Relaxed structures: I4/mmm Li2CN2(101) on P63/mmc MoTe2(0001)

4 cells of Li2CN2(101) on 6 of MoTe2(0001), with [010] along [11-20]; the film is strained by −2.5% and −2.5% in the plane and +5.1% along its normal. The learned potential PET-MAD placed the film on the substrate, for up to three pairs of terminations. DFT then relaxed up to 6 Å on each side of the interface, with the rest of the substrate held and the rest of the film rigid, and the same atoms of each slab alone.

The interface (24 C, 48 Li, 24 Mo, 48 N and 48 Te atoms), relaxed in r2SCAN+rVV10:
192
Lattice="3.5458 0 0 0 18.4246 0 0 0 60.48" pbc="T T F"
Te 1.768 1.024 6.879
Te 3.541 4.094 6.879
Te 1.768 7.165 6.879
Te 3.541 10.236 6.879
Te 1.768 13.307 6.879
Te 3.541 16.378 6.879
Mo 3.539 2.048 8.668
Mo 1.766 5.119 8.668
Mo 3.539 8.19 8.668
Mo 1.766 11.26 8.668
Mo 3.539 14.331 8.668
Mo 1.766 17.402 8.668
Te 1.767 1.024 10.462
Te 3.54 4.094 10.462
Te 1.767 7.165 10.462
Te 3.54 10.236 10.462
Te 1.767 13.307 10.462
Te 3.54 16.377 10.462
Te 0 2.047 13.94
Te 1.773 5.118 13.94
Te 0 8.189 13.94
Te 1.773 11.259 13.94
Te 0 14.33 13.94
Te 1.773 17.401 13.94
Mo 1.773 1.024 15.736
Mo 0 4.094 15.736
Mo 1.773 7.165 15.736
Mo 0 10.236 15.736
Mo 1.773 13.307 15.736
Mo 0 16.377 15.736
Te 0 2.047 17.531
Te 1.773 5.118 17.531
Te 0 8.189 17.531
Te 1.773 11.259 17.531
Te 0 14.33 17.531
Te 1.773 17.401 17.531
Te 1.773 1.024 21.06
Te 0 4.094 21.06
Te 1.773 7.165 21.06
Te 0 10.236 21.06
Te 1.773 13.307 21.06
Te 0 16.377 21.06
Mo 0 2.047 22.855
Mo 1.773 5.118 22.855
Mo 0 8.189 22.855
Mo 1.773 11.259 22.855
Mo 0 14.33 22.855
Mo 1.773 17.401 22.855
Te 1.773 1.024 24.651
Te 0 4.094 24.651
Te 1.773 7.165 24.651
Te 0 10.236 24.651
Te 1.773 13.307 24.651
Te 0 16.377 24.651
Te 3.539 2.032 28.146
Te 1.74 5.101 28.126
Te 3.519 8.193 28.115
Te 1.776 11.246 28.145
Te 0.028 14.314 28.13
Te 1.796 17.404 28.121
Mo 1.771 1.01 29.941
Mo 3.512 4.083 29.927
Mo 1.739 7.162 29.899
Mo 3.544 10.221 29.937
Mo 1.802 13.295 29.93
Mo 0.029 16.375 29.905
Te 3.539 2.042 31.736
Te 1.732 5.127 31.695
Te 3.511 8.158 31.706
Te 1.776 11.25 31.734
Te 0.036 14.336 31.698
Te 1.803 17.372 31.712
Li 2.531 0.618 34.633
Li 2.694 9.835 34.638
Li 0.724 14.398 34.65
Li 0.956 5.184 34.652
N 0.929 9.039 34.946
N 0.751 18.246 34.938
N 2.744 4.397 34.977
N 2.482 13.612 34.97
C 0.927 7.914 35.426
C 0.752 17.123 35.423
C 2.646 3.28 35.463
C 2.579 12.497 35.462
N 0.923 6.784 35.913
N 0.755 15.995 35.915
N 2.545 2.157 35.954
N 2.68 11.376 35.958
Li 0.782 1.285 36.326
Li 2.697 5.908 36.306
Li 0.897 10.504 36.329
Li 2.528 15.119 36.306
Li 2.579 2.003 37.994
Li 0.881 6.614 37.976
Li 2.645 11.216 37.996
Li 0.796 15.826 37.976
N 2.655 5.695 38.333
N 2.568 14.907 38.332
N 0.806 1.086 38.352
N 0.872 10.299 38.354
C 2.63 4.596 38.878
C 0.859 9.196 38.889
C 2.593 13.808 38.878
C 0.818 18.408 38.889
N 2.604 3.498 39.426
N 0.846 8.093 39.426
N 2.618 12.711 39.427
N 0.831 17.305 39.427
Li 0.839 2.552 39.762
Li 2.612 7.158 39.762
Li 0.839 11.764 39.762
Li 2.612 16.37 39.762
Li 2.608 3.327 41.481
Li 0.835 7.933 41.481
Li 2.608 12.54 41.481
Li 0.835 17.146 41.481
N 0.834 2.384 41.788
N 2.607 6.99 41.788
N 0.834 11.596 41.788
N 2.607 16.202 41.788
C 0.837 1.317 42.386
C 2.61 5.923 42.386
C 0.837 10.529 42.386
C 2.61 15.135 42.386
N 0.838 0.251 42.984
N 2.611 4.857 42.984
N 0.838 9.463 42.984
N 2.611 14.069 42.984
Li 0.839 3.914 43.289
Li 2.612 8.52 43.289
Li 0.839 13.126 43.289
Li 2.612 17.733 43.289
Li 0.835 0.083 45.008
Li 2.608 4.689 45.008
Li 0.835 9.296 45.008
Li 2.608 13.902 45.008
N 0.834 3.746 45.314
N 2.607 8.352 45.314
N 0.834 12.958 45.314
N 2.607 17.564 45.314
C 0.837 2.679 45.912
C 2.61 7.285 45.912
C 0.837 11.891 45.912
C 2.61 16.497 45.912
N 0.838 1.613 46.511
N 2.611 6.219 46.511
N 0.838 10.825 46.511
N 2.611 15.432 46.511
Li 2.612 0.67 46.816
Li 0.839 5.276 46.816
Li 2.612 9.882 46.816
Li 0.839 14.489 46.816
Li 0.835 1.445 48.535
Li 2.608 6.052 48.535
Li 0.835 10.658 48.535
Li 2.608 15.264 48.535
N 2.607 0.502 48.841
N 0.834 5.108 48.841
N 2.607 9.714 48.841
N 0.834 14.32 48.841
C 0.836 4.012 49.386
C 2.609 8.618 49.386
C 0.836 13.224 49.386
C 2.609 17.83 49.386
N 0.838 2.914 49.928
N 2.611 7.52 49.928
N 0.838 12.126 49.928
N 2.611 16.733 49.928
Li 2.611 1.999 50.291
Li 0.838 6.605 50.291
Li 2.611 11.211 50.291
Li 0.838 15.818 50.291
Li 0.839 2.73 51.959
Li 2.612 7.336 51.959
Li 0.839 11.942 51.959
Li 2.612 16.548 51.959
N 2.611 1.846 52.334
N 0.838 6.452 52.334
N 2.611 11.058 52.334
N 0.838 15.664 52.334
C 2.613 0.728 52.845
C 0.84 5.334 52.845
C 2.613 9.94 52.845
C 0.84 14.546 52.845
N 0.842 4.224 53.355
N 2.615 8.831 53.355
N 0.842 13.437 53.355
N 2.615 18.043 53.355
Li 2.615 3.441 53.632
Li 0.842 8.047 53.632
Li 2.615 12.653 53.632
Li 0.842 17.259 53.632

The strained slab of I4/mmm Li2CN2(101) alone (24 C, 48 Li and 48 N atoms), relaxed in r2SCAN+rVV10:
120
Lattice="3.5458 0 0 0 18.4246 0 0 0 32" pbc="T T F"
Li 2.607 0.589 6.512
Li 0.842 5.195 6.51
Li 2.611 9.801 6.511
Li 0.838 14.407 6.511
N 2.615 4.411 6.785
N 0.838 9.018 6.786
N 2.611 13.624 6.786
N 0.834 18.23 6.787
C 2.611 3.295 7.283
C 0.84 7.9 7.284
C 2.611 12.507 7.284
C 0.836 17.113 7.284
N 2.607 2.173 7.79
N 0.841 6.778 7.789
N 2.611 11.385 7.789
N 0.838 15.991 7.789
Li 0.835 1.294 8.176
Li 2.614 5.899 8.175
Li 0.838 10.506 8.176
Li 2.611 15.112 8.176
Li 2.608 2.029 9.844
Li 0.839 6.635 9.844
Li 2.61 11.242 9.844
Li 0.837 15.848 9.844
N 0.835 1.116 10.202
N 2.612 5.722 10.201
N 0.837 10.328 10.202
N 2.61 14.934 10.201
C 0.836 0.013 10.741
C 2.611 4.62 10.741
C 0.837 9.226 10.741
C 2.61 13.832 10.741
N 2.609 3.518 11.281
N 0.837 8.124 11.281
N 2.61 12.731 11.281
N 0.837 17.337 11.281
Li 0.837 2.587 11.618
Li 2.61 7.193 11.618
Li 0.837 11.799 11.618
Li 2.61 16.405 11.618
Li 2.606 3.362 13.337
Li 0.834 7.968 13.337
Li 2.606 12.574 13.337
Li 0.834 17.18 13.337
N 0.832 2.418 13.643
N 2.605 7.024 13.643
N 0.832 11.631 13.643
N 2.605 16.237 13.643
C 0.835 1.352 14.241
C 2.608 5.958 14.241
C 0.835 10.564 14.241
C 2.608 15.17 14.241
N 0.836 0.286 14.84
N 2.609 4.892 14.84
N 0.836 9.498 14.84
N 2.609 14.104 14.84
Li 0.837 3.949 15.145
Li 2.61 8.555 15.145
Li 0.837 13.161 15.145
Li 2.61 17.767 15.145
Li 0.834 0.118 16.864
Li 2.606 4.724 16.864
Li 0.834 9.33 16.864
Li 2.606 13.937 16.864
N 0.832 3.78 17.17
N 2.605 8.387 17.17
N 0.832 12.993 17.17
N 2.605 17.599 17.17
C 0.835 2.714 17.768
C 2.608 7.32 17.768
C 0.835 11.926 17.768
C 2.608 16.532 17.768
N 0.836 1.648 18.367
N 2.609 6.254 18.367
N 0.836 10.86 18.367
N 2.609 15.466 18.367
Li 2.61 0.705 18.671
Li 0.837 5.311 18.671
Li 2.61 9.917 18.671
Li 0.837 14.523 18.671
Li 0.834 1.48 20.39
Li 2.606 6.086 20.39
Li 0.834 10.693 20.39
Li 2.606 15.299 20.39
N 2.605 0.536 20.697
N 0.832 5.143 20.697
N 2.605 9.749 20.697
N 0.832 14.355 20.697
C 0.834 4.047 21.242
C 2.607 8.653 21.242
C 0.834 13.259 21.242
C 2.607 17.865 21.242
N 0.836 2.949 21.784
N 2.609 7.555 21.784
N 0.836 12.161 21.784
N 2.609 16.767 21.784
Li 2.61 2.034 22.146
Li 0.837 6.64 22.146
Li 2.61 11.246 22.146
Li 0.837 15.852 22.146
Li 0.837 2.765 23.814
Li 2.61 7.371 23.814
Li 0.837 11.977 23.814
Li 2.61 16.583 23.814
N 2.609 1.881 24.189
N 0.836 6.487 24.189
N 2.609 11.093 24.189
N 0.836 15.699 24.189
C 2.611 0.762 24.701
C 0.839 5.369 24.701
C 2.611 9.975 24.701
C 0.839 14.581 24.701
N 0.84 4.259 25.211
N 2.613 8.866 25.211
N 0.84 13.472 25.211
N 2.613 18.078 25.211
Li 2.613 3.476 25.488
Li 0.84 8.082 25.488
Li 2.613 12.688 25.488
Li 0.84 17.294 25.488
